Relaxed structures from a DFT study of the Σ3 (55-7)/(-1-13)[1-10] asymmetric tilt grain boundary in diamond-cubic Ge

They can include metastable forms and reference structures, such as a clean host or a free molecule. Learned potentials proposed many of the starting structures, and made any amorphous part.

One form of the boundary (Ge228), relaxed in r2SCAN:
228
Lattice="8.028 0 0.0006 2.007 19.9694 -0.0025 0.0198 -9.0947 33.3211" pbc="T T T"
Ge 8.025 18.756 0.238
Ge 4.016 18.767 0.254
Ge 4.032 4.637 0.464
Ge 8.008 4.645 0.458
Ge 8.02 2.211 0.746
Ge 4.023 2.199 0.772
Ge 2.006 8.098 1.009
Ge 6.022 8.097 1.026
Ge 2.006 5.67 1.402
Ge 4.013 11.468 1.403
Ge 8.033 11.46 1.418
Ge 6.02 5.686 1.503
Ge 4.011 9.076 2.029
Ge 8.03 9.066 2.043
Ge 2.021 14.927 1.963
Ge 6.013 14.931 1.964
Ge 2.011 12.516 2.336
Ge 6.021 12.513 2.328
Ge 4.014 18.35 2.682
Ge 8.032 18.346 2.668
Ge 4.014 15.901 3.019
Ge 8.034 15.896 2.994
Ge 8.025 1.811 3.145
Ge 4.022 1.8 3.183
Ge 4.02 -0.614 3.682
Ge 8.026 -0.585 3.659
Ge 2.003 5.272 3.824
Ge 6.019 5.283 3.974
Ge 2.001 2.827 4.108
Ge 6.033 2.838 4.139
Ge 4.005 8.674 4.485
Ge 8.037 8.663 4.501
Ge 2.018 12.123 4.722
Ge 6.025 12.111 4.713
Ge 8.084 6.231 5.005
Ge 3.952 6.251 4.982
Ge 6.021 9.744 5.383
Ge 2.009 9.763 5.382
Ge 8.068 15.458 5.433
Ge 3.986 15.484 5.454
Ge 4.028 13.032 5.806
Ge 8.029 13.019 5.795
Ge 4.043 -1.006 6.123
Ge 8.013 -1.039 6.076
Ge 6.041 16.504 6.336
Ge 2.02 2.28 6.463
Ge 6.041 2.466 6.526
Ge 1.997 16.503 6.458
Ge 2.004 -0.078 7.103
Ge 6.04 0.048 7.105
Ge 3.301 5.708 7.365
Ge 8.738 5.664 7.395
Ge 3.961 3.32 7.544
Ge 8.114 3.245 7.63
Ge 2.006 10.337 7.765
Ge 6.022 10.252 7.791
Ge 4.028 11.739 7.944
Ge 8.016 11.742 7.941
Ge 6.037 15.881 8.656
Ge 2.02 16.8 8.897
Ge 3.913 7.109 9.355
Ge 8.126 7.094 9.365
Ge 2.053 0.459 9.529
Ge 5.973 0.523 9.536
Ge 6.022 8.461 9.528
Ge 2.002 8.663 9.528
Ge 3.985 2.025 9.635
Ge 3.911 15.423 9.685
Ge 8.159 15.433 9.69
Ge 8.058 1.887 9.751
Ge 4.032 12.977 10.061
Ge 8.02 12.986 10.057
Ge 3.298 5.73 11.339
Ge 8.747 5.703 11.344
Ge 6.029 12.316 11.319
Ge 2.01 12.367 11.308
Ge 2.738 -0.975 11.42
Ge 5.315 -0.956 11.409
Ge 3.966 3.365 11.693
Ge 6.029 9.838 11.677
Ge 2.008 9.923 11.674
Ge 8.107 3.322 11.757
Ge 4.117 16.628 11.815
Ge 7.957 16.644 11.816
Ge 6.005 2.807 12.98
Ge 3.995 9.339 12.986
Ge 8.059 9.319 12.992
Ge 2.02 16.114 13.013
Ge 2.058 2.669 13.073
Ge 6.04 15.936 13.144
Ge 5.963 0.347 13.418
Ge 3.948 6.923 13.413
Ge 8.109 6.897 13.426
Ge 2.014 13.647 13.408
Ge 2.092 0.254 13.477
Ge 6.034 13.509 13.483
Ge 6.019 6.313 14.626
Ge 8.021 -0.313 14.658
Ge 3.99 12.988 14.716
Ge 8.073 12.975 14.72
Ge 4.052 -0.275 14.846
Ge 2.028 6.356 14.819
Ge 3.986 10.564 15.127
Ge 8.073 10.55 15.132
Ge 4.042 -2.723 15.223
Ge 8.027 -2.716 15.178
Ge 2.053 3.922 15.189
Ge 6.002 3.921 15.161
Ge 6.025 9.964 16.346
Ge 8.038 3.32 16.383
Ge 6.045 -3.351 16.48
Ge 2.009 -3.31 16.46
Ge 4.032 3.327 16.535
Ge 2.021 9.959 16.492
Ge 8.036 0.911 16.827
Ge 6.026 7.544 16.785
Ge 4.012 14.222 16.84
Ge 2.02 7.55 16.937
Ge 8.048 14.18 16.86
Ge 4.032 0.906 16.974
Ge 8.005 6.948 18.131
Ge 2.031 13.587 18.142
Ge 6.015 13.593 18.097
Ge 1.985 0.32 18.188
Ge 6.071 0.307 18.193
Ge 4.055 6.949 18.158
Ge 8.03 4.514 18.501
Ge 6.006 11.145 18.474
Ge 1.984 -2.105 18.6
Ge 6.068 -2.118 18.604
Ge 4.038 4.557 18.694
Ge 2.036 11.184 18.662
Ge 4.023 -2.639 19.837
Ge 7.966 10.616 19.843
Ge 8.043 -2.777 19.912
Ge 6.109 3.947 19.907
Ge 1.948 3.974 19.894
Ge 4.094 10.523 19.902
Ge 4.018 -5.066 20.176
Ge 7.999 8.202 20.247
Ge 8.037 -5.243 20.307
Ge 6.063 1.531 20.334
Ge 1.998 1.551 20.328
Ge 4.052 8.064 20.34
Ge 2.1 -5.774 21.504
Ge 5.941 -5.758 21.505
Ge 8.05 0.947 21.646
Ge 4.028 1.032 21.643
Ge 1.951 7.548 21.563
Ge 6.091 7.505 21.627
Ge 4.742 11.826 21.911
Ge 7.319 11.846 21.9
Ge 8.048 -1.497 22.011
Ge 4.028 -1.445 22.001
Ge 6.759 5.14 21.981
Ge 1.31 5.168 21.976
Ge 2.037 -2.116 23.263
Ge 6.026 -2.107 23.258
Ge 1.899 -4.563 23.63
Ge 6.147 -4.552 23.635
Ge 1.999 8.983 23.569
Ge 6.073 8.846 23.684
Ge 8.055 2.208 23.792
Ge 4.035 2.41 23.792
Ge 4.084 10.348 23.784
Ge 8.004 10.412 23.791
Ge 1.931 3.776 23.955
Ge 6.144 3.761 23.965
Ge 8.037 -5.93 24.423
Ge 4.021 -5.011 24.663
Ge 2.042 -0.872 25.379
Ge 6.029 -0.868 25.375
Ge 4.035 0.618 25.528
Ge 8.051 0.533 25.555
Ge 1.944 7.626 25.69
Ge 6.097 7.55 25.776
Ge 1.319 5.206 25.925
Ge 6.756 5.163 25.955
Ge 4.017 10.822 26.215
Ge 8.053 10.949 26.217
Ge 4.016 8.404 26.794
Ge 8.06 -5.633 26.862
Ge 8.037 8.59 26.857
Ge 4.016 -5.634 26.984
Ge 2.044 11.91 27.244
Ge 6.015 11.876 27.197
Ge 6.03 -2.162 27.514
Ge 2.028 -2.148 27.525
Ge 1.99 -4.588 27.887
Ge 6.072 -4.614 27.866
Ge 4.037 1.127 27.937
Ge 8.048 1.107 27.938
Ge 1.973 4.639 28.315
Ge 6.105 4.619 28.338
Ge 8.04 -1.253 28.598
Ge 4.033 -1.241 28.606
Ge 2.02 2.207 28.819
Ge 6.052 2.196 28.835
Ge 4.024 8.032 29.181
Ge 8.057 8.043 29.212
Ge 4.039 5.587 29.346
Ge 8.054 5.598 29.496
Ge 6.037 11.484 29.638
Ge 2.032 11.455 29.66
Ge 6.035 9.07 30.137
Ge 2.032 9.06 30.175
Ge 2.023 -5.025 30.325
Ge 6.044 -5.03 30.301
Ge 6.044 -7.479 30.638
Ge 2.026 -7.476 30.652
Ge 4.037 -1.643 30.992
Ge 8.046 -1.646 30.984
Ge 2.027 1.804 31.277
Ge 6.046 1.794 31.291
Ge 4.044 -4.061 31.356
Ge 8.036 -4.056 31.357
Ge 4.038 5.184 31.817
Ge 2.025 -0.59 31.902
Ge 6.044 -0.598 31.917
Ge 8.052 5.201 31.918
Ge 4.036 2.774 32.294
Ge 8.052 2.773 32.311
Ge 6.034 8.671 32.548
Ge 2.037 8.66 32.574
Ge 2.049 6.225 32.862
Ge 6.026 6.233 32.856
Ge 2.033 -7.886 33.082
Ge 6.041 -7.897 33.066

One form of the boundary (Ge232), relaxed in r2SCAN:
232
Lattice="8.028 0 0.001 2.007 19.9694 -0.0146 4.0195 1.1458 33.6473" pbc="T T T"
Ge 8.028 18.74 0.126
Ge 4.015 18.779 0.278
Ge 4.022 4.624 0.368
Ge 8.02 4.624 0.364
Ge 4.051 2.213 0.803
Ge 7.99 2.212 0.801
Ge 2.005 8.052 0.924
Ge 6.022 8.052 0.93
Ge 2.006 5.625 1.349
Ge 6.023 5.626 1.37
Ge 4.012 11.507 1.502
Ge 8.03 11.503 1.498
Ge 4.012 9.077 1.902
Ge 8.029 9.078 1.912
Ge 6.023 14.941 2.049
Ge 2.007 14.943 2.053
Ge 2.004 12.532 2.486
Ge 6.026 12.53 2.481
Ge 8.027 18.34 2.538
Ge 4.016 18.365 2.73
Ge 4.017 15.938 3.052
Ge 8.028 15.925 3.061
Ge 4.056 1.81 3.231
Ge 7.989 1.803 3.228
Ge 6.092 19.361 3.646
Ge 9.967 19.357 3.643
Ge 2.005 5.225 3.768
Ge 6.031 5.21 3.798
Ge 2.006 2.784 4.184
Ge 6.027 2.784 4.347
Ge 4.015 8.67 4.322
Ge 8.03 8.703 4.339
Ge 4.017 6.239 4.74
Ge 8.033 6.261 4.753
Ge 2.022 12.147 4.909
Ge 6.016 12.15 4.905
Ge 2.028 9.731 5.3
Ge 6.004 9.734 5.294
Ge 8.033 15.457 5.492
Ge 4.018 15.65 5.478
Ge 4.019 13.191 5.917
Ge 8.033 13.043 6
Ge 6.739 18.95 6.001
Ge 9.324 18.951 6
Ge 9.983 16.608 6.45
Ge 6.083 16.606 6.451
Ge 2.008 2.189 6.592
Ge 6.024 2.3 6.848
Ge 3.998 5.709 7.136
Ge 8.05 5.719 7.149
Ge 4.013 0.945 7.362
Ge 8.034 0.944 7.362
Ge 2.015 9.244 7.732
Ge 6.02 9.231 7.72
Ge 2.01 4.376 7.772
Ge 6.023 4.503 7.837
Ge 4.019 12.632 8.329
Ge 4.008 7.75 8.512
Ge 8.04 7.762 8.535
Ge 8.03 12.594 8.501
Ge 6.012 16.083 8.837
Ge 10.046 16.082 8.834
Ge 5.973 11.327 9.068
Ge 10.091 11.337 9.073
Ge 4.017 14.781 9.468
Ge 8.03 14.821 9.503
Ge 3.306 0.359 9.691
Ge 8.742 0.361 9.69
Ge 2.019 7.163 10.076
Ge 6.018 7.179 10.078
Ge 2.015 4.724 10.221
Ge 6.023 4.75 10.276
Ge 5.956 18.034 10.355
Ge 10.106 18.035 10.353
Ge 2.723 10.791 11.435
Ge 5.309 10.801 11.434
Ge 4.007 4.072 11.473
Ge 8.048 4.086 11.467
Ge 8.033 17.645 11.626
Ge 4.016 17.49 11.747
Ge 3.957 1.637 11.765
Ge 8.09 1.644 11.764
Ge 4.016 15.074 11.913
Ge 8.034 15.192 11.914
Ge 5.954 8.502 12.08
Ge 10.112 8.488 12.092
Ge 6.026 1.122 13.037
Ge 6.035 14.477 13.146
Ge 2.008 1.157 13.187
Ge 10.03 14.468 13.15
Ge 8.025 7.892 13.265
Ge 4.029 7.734 13.36
Ge 5.983 12.047 13.481
Ge 10.082 12.035 13.488
Ge 4.015 5.305 13.633
Ge 8.039 5.412 13.573
Ge 4.016 18.758 13.794
Ge 8.034 18.762 13.751
Ge 8.028 11.403 14.725
Ge 6.051 4.803 14.897
Ge 10.017 4.796 14.912
Ge 4.025 11.46 14.86
Ge 6.039 18.119 15.009
Ge 10.025 18.112 15.012
Ge 6.044 2.366 15.188
Ge 10.023 2.374 15.297
Ge 6.026 15.675 15.312
Ge 10.039 15.671 15.316
Ge 4.036 9.05 15.426
Ge 8.013 9.044 15.418
Ge 8.008 1.734 16.531
Ge 4.045 1.776 16.507
Ge 4.022 15.07 16.598
Ge 8.029 15.069 16.595
Ge 10.04 8.445 16.657
Ge 6.024 8.462 16.755
Ge 8.035 12.628 16.892
Ge 10.037 6.02 17.05
Ge 4.019 12.645 16.99
Ge 6.029 6.021 17.053
Ge 10.014 19.314 17.141
Ge 6.051 19.356 17.116
Ge 6.045 12.047 18.229
Ge 10.023 12.041 18.222
Ge 4.02 5.419 18.332
Ge 8.033 5.415 18.336
Ge 4.035 18.717 18.35
Ge 8.015 18.724 18.459
Ge 4.033 2.978 18.635
Ge 8.02 2.971 18.639
Ge 4.041 16.294 18.736
Ge 10.034 9.63 18.788
Ge 8.008 16.287 18.751
Ge 6.031 9.688 18.923
Ge 6.025 2.329 19.897
Ge 10.043 2.333 19.853
Ge 10.043 15.785 20.015
Ge 6.02 15.678 20.075
Ge 8.076 9.043 20.166
Ge 3.976 9.055 20.16
Ge 10.03 13.356 20.288
Ge 6.034 13.198 20.382
Ge 4.029 6.622 20.497
Ge 8.024 6.613 20.502
Ge 12.051 19.934 20.461
Ge 8.033 19.968 20.611
Ge 3.947 12.603 21.556
Ge 8.105 12.589 21.567
Ge 6.025 5.898 21.733
Ge 10.042 6.017 21.734
Ge 10.043 3.6 21.9
Ge 5.968 19.446 21.884
Ge 10.101 19.454 21.882
Ge 6.026 3.445 22.021
Ge 8.749 10.289 22.214
Ge 11.336 10.3 22.212
Ge 6.011 17.004 22.181
Ge 10.052 17.018 22.175
Ge 3.953 3.055 23.295
Ge 8.103 3.056 23.293
Ge 8.036 16.34 23.372
Ge 12.043 16.366 23.427
Ge 8.041 13.911 23.57
Ge 12.039 13.927 23.571
Ge 5.316 20.729 23.957
Ge 10.753 20.731 23.957
Ge 6.029 6.269 24.145
Ge 10.042 6.309 24.18
Ge 3.967 9.753 24.574
Ge 8.086 9.763 24.58
Ge 4.012 5.008 24.814
Ge 8.046 5.008 24.811
Ge 6.029 8.496 25.146
Ge 6.019 13.328 25.113
Ge 10.051 13.34 25.136
Ge 10.039 8.458 25.318
Ge 8.035 16.587 25.81
Ge 12.044 11.846 25.916
Ge 8.039 11.859 25.928
Ge 12.048 16.714 25.875
Ge 6.024 20.146 26.285
Ge 10.046 20.145 26.286
Ge 6.009 15.371 26.499
Ge 10.061 15.382 26.512
Ge 8.034 18.791 26.8
Ge 12.051 18.901 27.056
Ge 4.076 4.483 27.198
Ge 7.976 4.484 27.196
Ge 4.734 2.139 27.647
Ge 7.32 2.14 27.647
Ge 6.026 8.048 27.648
Ge 10.039 7.9 27.73
Ge 10.04 5.44 28.169
Ge 6.026 5.633 28.156
Ge 12.031 11.36 28.348
Ge 8.055 11.356 28.354
Ge 8.043 8.941 28.743
Ge 12.036 8.943 28.739
Ge 6.025 14.829 28.895
Ge 10.042 14.852 28.907
Ge 6.028 12.387 29.308
Ge 10.044 12.42 29.325
Ge 8.032 18.306 29.3
Ge 12.052 18.307 29.463
Ge 8.028 15.88 29.849
Ge 12.054 15.866 29.88
Ge 4.091 1.733 30.004
Ge 7.967 1.729 30.002
Ge 6.07 19.287 30.419
Ge 10.002 19.281 30.417
Ge 6.03 5.166 30.587
Ge 10.042 5.152 30.595
Ge 10.043 2.726 30.918
Ge 6.031 2.75 31.11
Ge 8.033 8.56 31.166
Ge 12.055 8.559 31.162
Ge 8.035 6.15 31.598
Ge 12.052 6.148 31.595
Ge 6.029 12.012 31.735
Ge 10.046 12.013 31.745
Ge 10.046 9.583 32.145
Ge 6.028 9.587 32.15
Ge 8.035 15.464 32.277
Ge 12.052 15.465 32.299
Ge 8.036 13.038 32.718
Ge 12.054 13.039 32.723
Ge 6.068 18.878 32.847
Ge 10.008 18.877 32.845
Ge 6.038 16.466 33.284
Ge 10.037 16.466 33.28
Ge 10.043 2.311 33.369
Ge 6.03 2.35 33.522

One form of the boundary (Ge240), relaxed in r2SCAN:
240
Lattice="8.028 0 -0.0001 -2.007 19.9694 -0.0039 -2.0217 -0.4008 34.7073" pbc="T T T"
Ge 1.044 17.088 0.018
Ge 4.981 17.089 0.03
Ge 1.008 0.488 0.514
Ge 5.012 0.488 0.528
Ge 7.025 6.365 0.708
Ge 7.024 3.899 0.845
Ge 3.01 6.368 0.773
Ge 3.006 3.917 1.03
Ge 0.996 9.786 1.223
Ge 5.024 9.784 1.223
Ge 3.011 13.176 1.644
Ge 0.984 7.389 1.728
Ge 5.035 7.386 1.729
Ge -1.003 13.166 1.699
Ge 3.01 10.783 2.232
Ge -1.006 10.766 2.273
Ge 1.039 16.674 2.437
Ge 4.984 16.671 2.448
Ge 1.014 14.225 2.586
Ge 5.007 14.223 2.588
Ge 0.996 0.081 2.968
Ge 5.021 0.076 2.991
Ge 7.024 3.491 3.223
Ge -1 17.633 3.435
Ge 3.005 3.492 3.455
Ge 3.008 17.647 3.572
Ge 3.005 1.09 3.979
Ge 7.024 1.112 3.98
Ge 0.973 6.993 4.155
Ge 5.043 6.985 4.155
Ge 0.939 4.537 4.27
Ge 5.074 4.529 4.267
Ge -1.012 10.365 4.745
Ge 3.011 10.403 4.698
Ge 1.008 13.838 4.975
Ge 5.006 13.858 4.98
Ge 3.009 7.981 5.146
Ge -1.009 7.948 5.324
Ge 0.997 11.463 5.637
Ge 5.015 11.48 5.642
Ge -0.979 17.276 5.88
Ge 2.987 17.273 6.06
Ge -0.993 14.844 6.335
Ge 2.991 14.828 6.384
Ge 7.03 0.649 6.469
Ge 2.997 0.826 6.45
Ge 0.263 4.043 6.53
Ge 5.743 4.032 6.53
Ge 5.072 18.233 6.998
Ge 0.947 18.362 7.016
Ge 0.947 1.845 7.38
Ge 5.065 1.824 7.378
Ge 3.006 7.278 7.528
Ge -1.01 7.322 7.834
Ge 0.998 5.891 7.916
Ge 5.012 5.885 7.915
Ge 0.978 14.316 7.97
Ge 5.028 14.346 7.968
Ge 0.997 11.864 8.098
Ge 5.015 11.888 8.105
Ge 3.006 11.186 9.326
Ge -1.009 11.209 9.355
Ge -2.302 17.885 9.409
Ge 0.285 17.882 9.409
Ge 3.004 8.73 9.676
Ge 1.046 2.293 9.818
Ge 4.959 2.273 9.819
Ge -1.013 8.802 9.827
Ge 1.733 4.648 9.855
Ge 4.281 4.636 9.853
Ge 0.923 15.574 10.029
Ge 5.085 15.581 10.044
Ge 2.996 1.522 11.096
Ge 7.022 1.699 11.053
Ge 4.979 8.241 11.108
Ge 1.025 8.25 11.111
Ge 3.002 14.967 11.194
Ge -1.008 14.818 11.301
Ge 5.062 19.212 11.427
Ge -1.004 12.39 11.536
Ge 3 12.479 11.462
Ge 0.941 19.095 11.49
Ge 1.061 5.898 11.802
Ge 4.951 5.889 11.799
Ge 3.023 18.531 12.716
Ge 1.024 11.879 12.814
Ge 4.985 11.872 12.788
Ge -1.008 5.227 12.927
Ge -1.037 18.57 12.853
Ge 3.005 5.289 13.135
Ge 3.003 2.812 13.246
Ge -1.01 2.8 13.261
Ge 1.026 9.466 13.263
Ge 4.979 9.463 13.252
Ge 3.014 16.145 13.335
Ge -1.023 16.148 13.354
Ge 1.004 2.204 14.538
Ge 5.003 2.204 14.534
Ge -1.016 8.872 14.531
Ge 3.007 8.855 14.593
Ge 5.007 15.53 14.618
Ge 0.997 15.555 14.608
Ge 1.001 13.112 14.947
Ge 5.005 13.092 14.915
Ge 3.003 19.748 14.923
Ge -1.013 6.463 15.048
Ge -1.012 19.762 15.002
Ge 3.006 6.48 15.215
Ge -1.027 12.49 16.196
Ge 3.018 12.496 16.21
Ge 1.004 19.158 16.272
Ge 5.001 19.164 16.27
Ge 0.963 5.856 16.378
Ge 5.044 5.855 16.388
Ge 0.991 3.418 16.682
Ge 5.016 3.411 16.69
Ge -1.015 10.076 16.691
Ge 3.007 10.091 16.717
Ge 1 16.748 16.749
Ge 5.004 16.756 16.743
Ge -1.006 2.805 17.964
Ge 2.998 2.814 17.959
Ge 0.992 9.471 17.991
Ge 5.013 9.485 18.017
Ge 3.008 16.144 18.026
Ge -1.017 16.151 18.017
Ge -1.045 13.707 18.319
Ge 3.036 13.705 18.33
Ge -1.003 0.397 18.437
Ge 2.995 0.404 18.435
Ge 0.98 7.066 18.497
Ge 5.025 7.072 18.511
Ge 0.993 13.082 19.492
Ge 5.011 -0.2 19.706
Ge 5.012 13.098 19.659
Ge 0.995 -0.186 19.784
Ge 2.998 6.449 19.76
Ge -1.006 6.47 19.792
Ge -1.008 4.031 20.09
Ge 3.002 4.007 20.099
Ge 0.992 10.707 20.115
Ge 5.015 10.69 20.177
Ge -1.005 17.358 20.173
Ge 2.995 17.357 20.169
Ge 0.985 3.416 21.372
Ge 5.022 3.414 21.354
Ge 2.972 10.095 21.445
Ge 5.009 16.762 21.446
Ge -0.981 10.099 21.455
Ge 0.995 16.75 21.461
Ge 0.993 14.272 21.572
Ge 5.007 14.335 21.78
Ge 5.036 0.992 21.854
Ge -0.987 7.69 21.92
Ge 2.975 7.683 21.893
Ge 0.975 1.031 21.991
Ge -0.952 13.673 22.908
Ge 2.938 13.664 22.905
Ge 3.058 0.467 23.217
Ge 0.999 7.083 23.245
Ge 5.002 7.171 23.171
Ge -1.063 0.35 23.28
Ge 5.007 4.744 23.406
Ge 0.996 4.594 23.513
Ge -0.98 11.321 23.6
Ge 2.974 11.311 23.597
Ge 1.003 18.04 23.611
Ge -3.023 17.863 23.654
Ge -1.087 3.981 24.663
Ge 3.075 3.988 24.678
Ge 5.012 10.76 24.88
Ge -0.282 14.926 24.854
Ge 2.266 14.914 24.852
Ge -0.96 17.288 24.888
Ge 2.953 17.269 24.889
Ge 0.995 10.832 25.031
Ge 3.713 1.68 25.298
Ge 6.301 1.676 25.298
Ge 0.992 8.376 25.381
Ge 5.007 8.353 25.352
Ge -1.016 7.674 26.602
Ge 3.002 7.698 26.609
Ge -1.029 5.216 26.739
Ge 3.021 5.245 26.737
Ge -1.013 13.677 26.793
Ge 3.001 13.671 26.792
Ge 5.009 12.24 26.873
Ge 0.992 12.284 27.18
Ge -1.066 17.737 27.329
Ge 3.052 17.717 27.327
Ge 3.052 1.2 27.691
Ge -1.074 1.329 27.709
Ge -1.744 15.53 28.177
Ge 3.736 15.519 28.178
Ge -3.032 18.912 28.238
Ge 1.008 4.734 28.323
Ge 1.001 18.735 28.257
Ge 4.992 4.718 28.372
Ge 1.012 2.289 28.647
Ge 4.978 2.286 28.827
Ge -1.016 8.082 29.066
Ge 3.002 8.099 29.071
Ge 5.008 11.614 29.384
Ge 0.989 11.581 29.561
Ge -1.007 5.704 29.727
Ge 2.991 5.723 29.732
Ge 0.988 9.158 30.009
Ge 5.011 9.197 29.962
Ge -1.075 15.033 30.44
Ge 3.06 15.025 30.438
Ge -1.045 12.577 30.552
Ge 3.026 12.568 30.552
Ge -3.026 18.45 30.727
Ge 0.994 18.472 30.728
Ge 0.991 1.915 31.135
Ge 4.999 1.929 31.273
Ge 0.994 16.07 31.252
Ge -3.026 16.071 31.484
Ge -1.022 19.486 31.717
Ge 3.003 19.481 31.74
Ge -1.009 5.339 32.12
Ge 2.985 5.337 32.122
Ge -0.986 2.891 32.26
Ge 2.959 2.887 32.27
Ge 5.005 8.796 32.434
Ge 0.989 8.778 32.475
Ge 5.002 6.396 33.008
Ge -1.037 12.176 32.978
Ge 3.014 12.173 32.979
Ge 0.988 6.386 33.063
Ge -1.025 9.778 33.485
Ge 3.003 9.776 33.484
Ge 0.993 15.645 33.677
Ge 0.989 13.194 33.934
Ge -3.025 15.662 33.862
Ge -3.026 13.197 33.999
Ge -1.014 19.074 34.179
Ge 2.991 19.074 34.193
Ge -0.982 2.472 34.677
Ge 2.955 2.474 34.689

One form of the boundary (Ge124), relaxed in r2SCAN:
124
Lattice="4.014 0 0 -2.007 19.9694 0 -0.486 3.5505 36.1802" pbc="T T T"
Ge 0.024 18.747 0.18
Ge -0.04 4.685 0.256
Ge -0.024 2.28 0.767
Ge 2 8.053 0.856
Ge 1.968 5.644 1.288
Ge -0.022 11.512 1.568
Ge -0.01 9.089 1.822
Ge 2.051 14.868 2.178
Ge 0.053 18.349 2.603
Ge 1.98 12.43 2.663
Ge 0.053 15.925 3.116
Ge -0.018 1.892 3.199
Ge -1.949 19.441 3.501
Ge 1.96 5.237 3.711
Ge -0.033 8.671 4.219
Ge 1.983 2.85 4.261
Ge -0.052 6.275 4.635
Ge 1.935 11.983 5.14
Ge 1.971 9.442 5.427
Ge 0.064 15.565 5.548
Ge -1.902 19.174 5.904
Ge -0.083 13.098 6.068
Ge 2.095 16.737 6.37
Ge 2 2.66 6.756
Ge -0.067 6.321 7.084
Ge 0.125 20.088 7.055
Ge 1.924 7.795 7.446
Ge -0.031 3.831 7.698
Ge -0.345 12.743 8.503
Ge -1.49 17.086 8.733
Ge 0.393 18.587 9.082
Ge 1.67 11.548 9.377
Ge 1.768 9.014 9.619
Ge -0.556 14.979 9.736
Ge -0.157 3.492 10.162
Ge -0.241 8.267 10.893
Ge 1.846 2.248 11.009
Ge 1.498 14.86 11.157
Ge -0.082 19.682 11.259
Ge -0.212 5.762 11.472
Ge 1.599 12.475 11.652
Ge 1.883 18.909 12.544
Ge 1.794 5.447 12.87
Ge -0.388 11.864 12.862
Ge 1.72 16.414 13.049
Ge -0.292 9.427 13.139
Ge 1.802 3.053 13.318
Ge -0.282 15.745 14.343
Ge -0.21 2.396 14.541
Ge 1.724 8.963 14.466
Ge 1.832 19.925 14.804
Ge -0.276 13.286 14.876
Ge 1.757 6.604 15.006
Ge -0.191 19.306 16.082
Ge 1.738 12.708 16.177
Ge -0.246 5.988 16.256
Ge -0.259 16.881 16.526
Ge 1.763 10.265 16.557
Ge -0.245 3.584 16.686
Ge -0.24 9.645 17.844
Ge 1.75 16.285 17.815
Ge 1.756 2.993 17.952
Ge -0.235 20.527 18.229
Ge 1.761 13.875 18.336
Ge -0.229 7.235 18.365
Ge 1.766 19.936 19.494
Ge -0.242 13.255 19.624
Ge 1.78 6.639 19.655
Ge 1.767 17.532 19.924
Ge -0.217 10.812 20.003
Ge 1.712 4.214 20.098
Ge -0.236 16.916 21.175
Ge 1.797 10.234 21.304
Ge -0.311 3.595 21.377
Ge 1.731 21.124 21.639
Ge -0.203 14.557 21.714
Ge 1.803 7.775 21.837
Ge -0.281 20.467 22.862
Ge 1.813 14.093 23.041
Ge -0.199 7.106 23.132
Ge 1.909 11.656 23.318
Ge -0.273 18.073 23.311
Ge -0.362 4.611 23.636
Ge -0.078 11.045 24.528
Ge 1.733 17.758 24.708
Ge 1.603 3.838 24.921
Ge 0.023 8.66 25.024
Ge -0.325 21.272 25.171
Ge 1.762 15.253 25.288
Ge 1.678 20.028 26.018
Ge 2.077 8.541 26.444
Ge -0.247 14.506 26.561
Ge -0.149 11.972 26.803
Ge 1.128 4.933 27.098
Ge 3.011 6.434 27.447
Ge 1.866 10.777 27.677
Ge 1.552 19.689 28.482
Ge -0.403 15.725 28.734
Ge 1.396 3.432 29.125
Ge 1.588 17.199 29.096
Ge -0.479 20.86 29.424
Ge -0.574 6.783 29.81
Ge 1.604 10.422 30.113
Ge 3.423 4.346 30.276
Ge 1.457 7.955 30.632
Ge -0.45 14.078 30.753
Ge -0.414 11.537 31.041
Ge 1.573 17.244 31.545
Ge -0.462 20.67 31.919
Ge 1.554 14.849 31.961
Ge -0.439 18.283 32.469
Ge 3.47 4.079 32.679
Ge 1.539 21.628 32.981
Ge 1.468 7.595 33.064
Ge -0.459 11.09 33.517
Ge 1.468 5.171 33.577
Ge -0.53 8.652 34.003
Ge 1.531 14.431 34.358
Ge 1.543 12.008 34.612
Ge -0.447 17.876 34.893
Ge -0.479 15.467 35.324
Ge 1.545 21.24 35.413
Ge 1.561 18.835 35.924
Ge 1.497 4.773 36
